Relaxed crystal structures

Ge2Nb2O7 (P21), relaxed in r2SCAN:
{"group": "P2_1", "cell": {"a": 7.908, "b": 5.698, "c": 13.452, "beta": 95.82}, "sites": [["Ge", "2a", 0.0774, 0, 0.0715], ["Ge", "2a", 0.1923, 0.6102, 0.3586], ["Ge", "2a", 0.3247, 0.1286, 0.5958], ["Ge", "2a", 0.3538, 0.5101, 0.9293], ["Nb", "2a", 0.0302, 0.5525, 0.6111], ["Nb", "2a", 0.088, 0.0291, 0.8146], ["Nb", "2a", 0.4249, 0.5402, 0.1739], ["Nb", "2a", 0.4659, 0.0509, 0.3753], ["O", "2a", 0.0007, 0.2704, 0.487], ["O", "2a", 0.0365, 0.7366, 0.7253], ["O", "2a", 0.0373, 0.2161, 0.6887], ["O", "2a", 0.0429, 0.8585, 0.9389], ["O", "2a", 0.117, 0.3212, 0.8929], ["O", "2a", 0.1957, 0.5865, 0.21], ["O", "2a", 0.2236, 0.9557, 0.3818], ["O", "2a", 0.276, 0.4787, 0.6078], ["O", "2a", 0.3141, 0.9937, 0.8087], ["O", "2a", 0.3675, 0.3721, 0.0581], ["O", "2a", 0.4493, 0.2485, 0.2711], ["O", "2a", 0.4638, 0.2357, 0.4909], ["O", "2a", 0.4762, 0.8125, 0.1086], ["O", "2a", 0.4804, 0.725, 0.3167]]}

Ba7Ti2Nb4O21 (R-3m), relaxed in r2SCAN:
{"group": "R-3m", "cell": {"a": 5.775, "c": 49.599}, "sites": [["Ba", "3a", 0, 0, 0], ["Ba", "6c", 0, 0, 0.1497], ["Ba", "6c", 0, 0, 0.236], ["Ba", "6c", 0, 0, 0.3817], ["Ti", "6c", 0, 0, 0.0749], ["Nb", "6c", 0, 0, 0.3079], ["Nb", "6c", 0, 0, 0.4559], ["O", "9e", 0.5, 0, 0], ["O", "18h", 0.1626, 0.8374, 0.0927], ["O", "18h", 0.1636, 0.8364, 0.4729], ["O", "18h", 0.1642, 0.8358, 0.7128]]}

Sr22Nb10O47 (P1), relaxed in r2SCAN:
{"group": "P1", "cell": {"a": 5.987, "b": 5.864, "c": 39.873, "alpha": 87.09, "beta": 91.97, "gamma": 119.08}, "sites": [["Sr", "1a", 0, 0, 0], ["Sr", "1a", -0.0042, 0.0919, 0.8378], ["Sr", "1a", 0.0775, 0.8989, 0.216], ["Sr", "1a", 0.123, 0.8574, 0.38], ["Sr", "1a", 0.2095, 0.7279, 0.761], ["Sr", "1a", 0.2004, 0.7557, 0.596], ["Sr", "1a", 0.3214, 0.7175, 0.9359], ["Sr", "1a", 0.3253, 0.7295, 0.8508], ["Sr", "1a", 0.46, 0.592, 0.1406], ["Sr", "1a", 0.4363, 0.5699, 0.2327], ["Sr", "1a", 0.4396, 0.5707, 0.3169], ["Sr", "1a", 0.5836, 0.4497, 0.5212], ["Sr", "1a", 0.557, 0.4261, 0.6139], ["Sr", "1a", 0.5588, 0.4318, 0.7005], ["Sr", "1a", 0.6489, 0.393, 0.8995], ["Sr", "1a", 0.6516, 0.3357, 0.9889], ["Sr", "1a", 0.7745, 0.2742, 0.0827], ["Sr", "1a", 0.7666, 0.244, 0.2799], ["Sr", "1a", 0.7747, 0.1932, 0.3693], ["Sr", "1a", 0.8986, 0.1312, 0.463], ["Sr", "1a", 0.877, 1.052, 0.7473], ["Sr", "1a", 0.8842, 0.0981, 0.6596], ["Nb", "1a", 0.1145, 0.8986, 0.1159], ["Nb", "1a", 0.1043, 0.9045, 0.2987], ["Nb", "1a", 0.2376, 0.7556, 0.4961], ["Nb", "1a", 0.2183, 0.7608, 0.6789], ["Nb", "1a", 0.3365, 0.7134, 0.034], ["Nb", "1a", 0.4599, 0.571, 0.4144], ["Nb", "1a", 0.5994, 0.3324, 0.7984], ["Nb", "1a", 0.8204, 0.2624, 0.1781], ["Nb", "1a", 0.943, 0.1193, 0.5587], ["Nb", "1a", 0.9878, 0.0526, 0.9188], ["O", "1a", 0.0133, 0.8571, 0.706], ["O", "1a", 0.0748, 0.7083, 0.1575], ["O", "1a", 0.0159, 0.5801, 0.3267], ["O", "1a", 0.1599, 0.3193, 0.1862], ["O", "1a", 0.0595, 0.368, 0.8883], ["O", "1a", 0.1041, 0.4633, 0.4166], ["O", "1a", 0.2481, 1.0781, 0.4935], ["O", "1a", 0.1988, 0.5673, 0.5378], ["O", "1a", 0.2827, 0.1772, 0.5666], ["O", "1a", 0.1595, 0.2079, 0.2677], ["O", "1a", 0.1461, 0.4485, 0.7092], ["O", "1a", 0.3255, 0.8292, 0.0879], ["O", "1a", 0.2044, 0.9692, 0.8886], ["O", "1a", 0.2349, 0.1227, 0.7838], ["O", "1a", 0.2972, 0.2692, 0.9462], ["O", "1a", 0.2726, 1.0542, 0.6464], ["O", "1a", 0.4487, 0.6858, 0.4682], ["O", "1a", 0.3255, 0.8563, 0.9917], ["O", "1a", 0.3224, 0.8303, 0.2671], ["O", "1a", 0.3534, 0.4131, 0.0263], ["O", "1a", 0.4192, 0.124, 0.3257], ["O", "1a", 0.4494, 0.7159, 0.3722], ["O", "1a", 0.4412, 0.6856, 0.6482], ["O", "1a", 0.5996, 0.2198, 0.1412], ["O", "1a", 0.5015, 0.421, 0.8372], ["O", "1a", 0.7318, 0.3896, 0.2137], ["O", "1a", 0.4763, 0.2711, 0.4062], ["O", "1a", 0.53, 0.9843, 0.7068], ["O", "1a", 0.7247, 1.0764, 0.5216], ["O", "1a", 0.5978, 0.9957, 0.7984], ["O", "1a", 0.6831, 0.9056, 0.1898], ["O", "1a", 0.8542, 0.2494, 0.594], ["O", "1a", 0.6775, 1.0052, 0.0364], ["O", "1a", 0.6843, 0.8498, 0.888], ["O", "1a", 0.7982, 0.7021, 0.0992], ["O", "1a", 0.6909, 0.5582, 0.7596], ["O", "1a", 0.8048, 0.7631, 0.5709], ["O", "1a", 0.7789, 0.1355, 0.9476], ["O", "1a", 0.8012, 0.862, 0.4169], ["O", "1a", 0.7904, 0.6911, 0.2709], ["O", "1a", 0.9207, 0.5594, 0.4796], ["O", "1a", 0.9048, 0.991, 0.3288], ["O", "1a", 0.8881, 0.7266, 0.9467], ["O", "1a", 0.9048, 0.5332, 0.6526], ["O", "1a", 0.981, 0.6064, 0.0363], ["O", "1a", 1.1222, 0.2199, 0.1134], ["O", "1a", 0.9676, 0.4753, 0.8102]]}

Sr22Nb10O47 (P1), relaxed in r2SCAN:
{"group": "P1", "cell": {"a": 11.741, "b": 11.963, "c": 8.398, "alpha": 89.55, "beta": 90.24, "gamma": 89.64}, "sites": [["Nb", "1a", 0, 0, 0], ["Nb", "1a", 0.5002, 0.0012, 0.0128], ["Nb", "1a", 0.0025, 0.4992, 0.0346], ["Nb", "1a", 0.4936, 0.5038, -0.003], ["Nb", "1a", 0.2654, 0.2562, 0.5398], ["Nb", "1a", 0.7617, 0.2301, 0.5197], ["Nb", "1a", 0.2588, 0.729, 0.5177], ["Nb", "1a", 0.7596, 0.761, 0.5324], ["Nb", "1a", 0.0087, 0.0029, 0.5258], ["Nb", "1a", 0.5118, 0.5045, 0.5259], ["Sr", "1a", 0.5009, -0.0024, 0.5143], ["Sr", "1a", -0.0005, 0.4929, 0.5265], ["Sr", "1a", 0.262, 0.2343, 0.0368], ["Sr", "1a", 0.7487, 0.2515, 0.0271], ["Sr", "1a", 0.2497, 0.7556, 0.0264], ["Sr", "1a", 0.7515, 0.7507, 0.0338], ["Sr", "1a", 0.2582, 0.4743, 0.2554], ["Sr", "1a", 0.7595, 0.4719, 0.2724], ["Sr", "1a", 0.254, 0.9706, 0.2815], ["Sr", "1a", 0.7881, 0.9726, 0.2631], ["Sr", "1a", 0.2477, 0.0085, 0.744], ["Sr", "1a", 0.7419, 0.0249, 0.7887], ["Sr", "1a", 0.23, 0.5184, 0.7899], ["Sr", "1a", 0.7547, 0.5189, 0.7786], ["Sr", "1a", 0.502, 0.2584, 0.2852], ["Sr", "1a", 1.0099, 0.2366, 0.269], ["Sr", "1a", 0.4962, 0.7218, 0.2675], ["Sr", "1a", 0.9994, 0.7198, 0.283], ["Sr", "1a", 0.0066, 0.2756, 0.7976], ["Sr", "1a", 0.5118, 0.273, 0.7662], ["Sr", "1a", 0.0053, 0.7591, 0.7709], ["Sr", "1a", 0.4986, 0.7652, 0.7689], ["O", "1a", 0.025, 0.0165, 0.3042], ["O", "1a", 0.0574, 0.5184, 0.2564], ["O", "1a", 0.5337, 0.5022, 0.3049], ["O", "1a", 0.4531, 0.4965, 0.7751], ["O", "1a", 0.9556, 0.48, 0.8061], ["O", "1a", 0.4503, 0.9765, 0.8013], ["O", "1a", 0.9599, 0.9811, 0.7786], ["O", "1a", 0.2138, 0.2695, 0.3187], ["O", "1a", 0.7033, 0.2622, 0.3043], ["O", "1a", 0.2015, 0.7647, 0.3067], ["O", "1a", 0.6945, 0.7849, 0.3205], ["O", "1a", 0.305, 0.2149, 0.7608], ["O", "1a", 0.788, 0.2435, 0.7447], ["O", "1a", 0.2883, 0.7488, 0.7438], ["O", "1a", 0.7968, 0.7219, 0.7552], ["O", "1a", 0.4133, 0.0898, 0.1624], ["O", "1a", 0.8603, 0.083, 0.0493], ["O", "1a", 0.367, 0.5931, 0.0763], ["O", "1a", 0.8682, 0.5922, 0.0873], ["O", "1a", 0.1415, 0.4017, 0.9952], ["O", "1a", 0.636, 0.4216, 0.9901], ["O", "1a", 0.1503, 0.9318, 0.9928], ["O", "1a", 0.6444, 0.9302, 1.0366], ["O", "1a", 0.3953, 0.354, 0.5089], ["O", "1a", 0.8779, 0.3375, 0.4702], ["O", "1a", 0.3797, 0.8395, 0.4762], ["O", "1a", 0.8896, 0.8563, 0.4956], ["O", "1a", 0.0863, 0.1311, 0.5849], ["O", "1a", 0.6117, 0.1602, 0.56], ["O", "1a", 0.1166, 0.6553, 0.572], ["O", "1a", 0.5889, 0.6372, 0.5691], ["O", "1a", 0.078, 0.143, 1.0091], ["O", "1a", 0.5838, 0.1384, 0.9565], ["O", "1a", 0.0928, 0.6336, 0.9658], ["O", "1a", 0.5805, 0.6435, 0.994], ["O", "1a", 0.4133, 0.3705, 0.071], ["O", "1a", 0.9125, 0.3638, 0.0878], ["O", "1a", 0.418, 0.8706, 0.0977], ["O", "1a", 0.9266, 0.8649, 0.0851], ["O", "1a", 0.1545, 0.3642, 0.6109], ["O", "1a", 0.6297, 0.4051, 0.5789], ["O", "1a", 0.126, 0.899, 0.5632], ["O", "1a", 0.6525, 0.8737, 0.6195], ["O", "1a", 0.3216, 0.1048, 0.4922], ["O", "1a", 0.8469, 0.0933, 0.4961], ["O", "1a", 0.3521, 0.5981, 0.4836], ["O", "1a", 0.8296, 0.6187, 0.472]]}

LiTiNbO5 (Pnma), relaxed in r2SCAN:
{"group": "Pnma", "cell": {"a": 10.146, "b": 3.768, "c": 9.822}, "sites": [["Li", "4c", 0.258, 0.25, 0.4363], ["Nb", "4c", 0.5737, 0.25, 0.3723], ["Ti", "4c", 0.9285, 0.25, 0.3949], ["O", "4c", 0.2517, 0.25, 0.042], ["O", "4c", 0.1231, 0.25, 0.3027], ["O", "4c", 0.3948, 0.25, 0.2904], ["O", "4c", 0.0489, 0.25, 0.5677], ["O", "4c", 0.4433, 0.25, 0.5674]]}
